Relaxed structures: P63/mmc AlTi4N3(0001) on P63/mmc Ti2AlN(0001)

1 cell of AlTi4N3(0001) on 1 of Ti2AlN(0001), with [2-1-10] along [11-20]; the film is strained by −0.1% and −0.1% in the plane and +0.2% along its normal. The learned potential PET-MAD placed the film on the substrate, for up to three pairs of terminations. DFT then relaxed up to 6 Å on each side of the interface, with the rest of the substrate held and the rest of the film rigid, and the same atoms of each slab alone.

The interface (3 Al, 5 N and 8 Ti atoms), relaxed in r2SCAN+rVV10:
16
Lattice="2.9751 0 0 -1.4876 2.5765 0 0 0 38.4" pbc="T T F"
Al 0.001 1.715 7.643
Ti 1.487 0.858 9.87
N 2.974 0.001 11.042
Ti -0.001 1.718 12.203
Al 1.488 0.859 14.409
Ti 0.004 1.715 16.622
N -1.483 2.573 17.789
Ti 1.492 0.855 18.956
Ti 0.001 1.708 21.365
N 1.487 2.568 22.517
Ti 1.488 0.85 23.725
N -0.002 1.71 24.986
Ti 1.487 2.567 26.225
N 1.49 0.85 27.422
Ti 0.002 1.708 28.576
Al 1.489 2.564 30.798

The strained slab of P63/mmc AlTi4N3(0001) alone (1 Al, 3 N and 4 Ti atoms), relaxed in r2SCAN+rVV10:
8
Lattice="2.9751 0 0 -1.4876 2.5765 0 0 0 23.04" pbc="T T F"
Ti 0.002 1.706 6.83
N 1.49 2.565 7.946
Ti 1.492 0.846 9.158
N 0 1.707 10.423
Ti 1.488 2.565 11.661
N 1.491 0.848 12.858
Ti 0.003 1.706 14.012
Al 1.491 2.562 16.234

The interface (3 Al, 5 N and 8 Ti atoms), relaxed in r2SCAN+rVV10:
16
Lattice="2.9751 0 0 -1.4876 2.5765 0 0 0 36" pbc="T T F"
Al 0.001 1.715 6.548
Ti 1.487 0.858 8.776
N 2.974 0.001 9.947
Ti -0.001 1.718 11.109
Al 1.488 0.859 13.315
Ti -0.001 1.717 15.535
N 1.486 2.576 16.694
Ti 1.485 0.859 17.856
Al -0.001 1.716 20.075
Ti 1.48 0.861 22.294
N 2.968 0.003 23.442
Ti -0.006 1.72 24.644
N 1.481 0.861 25.899
Ti 2.964 0.003 27.139
N -0.01 1.721 28.371
Ti 1.478 0.856 29.506

The strained slab of P63/mmc AlTi4N3(0001) alone (1 Al, 3 N and 4 Ti atoms), relaxed in r2SCAN+rVV10:
8
Lattice="2.9751 0 0 -1.4876 2.5765 0 0 0 23.04" pbc="T T F"
Al -0.001 1.715 6.798
Ti 1.483 0.859 9.013
N 1.486 2.575 10.178
Ti 0.001 1.715 11.383
N 1.487 0.857 12.628
Ti 1.484 2.575 13.867
N -0.003 1.717 15.099
Ti 1.485 0.852 16.235

The interface (3 Al, 5 N and 8 Ti atoms), relaxed in r2SCAN+rVV10:
16
Lattice="2.9751 0 0 -1.4876 2.5765 0 0 0 36" pbc="T T F"
Ti 0.001 1.714 6.558
N 0 0.001 7.714
Ti 1.489 0.857 8.868
Al 0 1.718 11.088
Ti 1.486 0.859 13.296
N 1.488 2.576 14.463
Ti 0.002 1.716 15.63
Al 1.486 0.859 17.844
Ti 0.003 1.714 20.07
N -1.485 2.573 21.21
Ti 1.489 0.856 22.412
N 0 1.716 23.675
Ti 1.489 2.574 24.926
N 1.492 0.856 26.122
Ti 0.004 1.714 27.276
Al -1.484 2.57 29.499
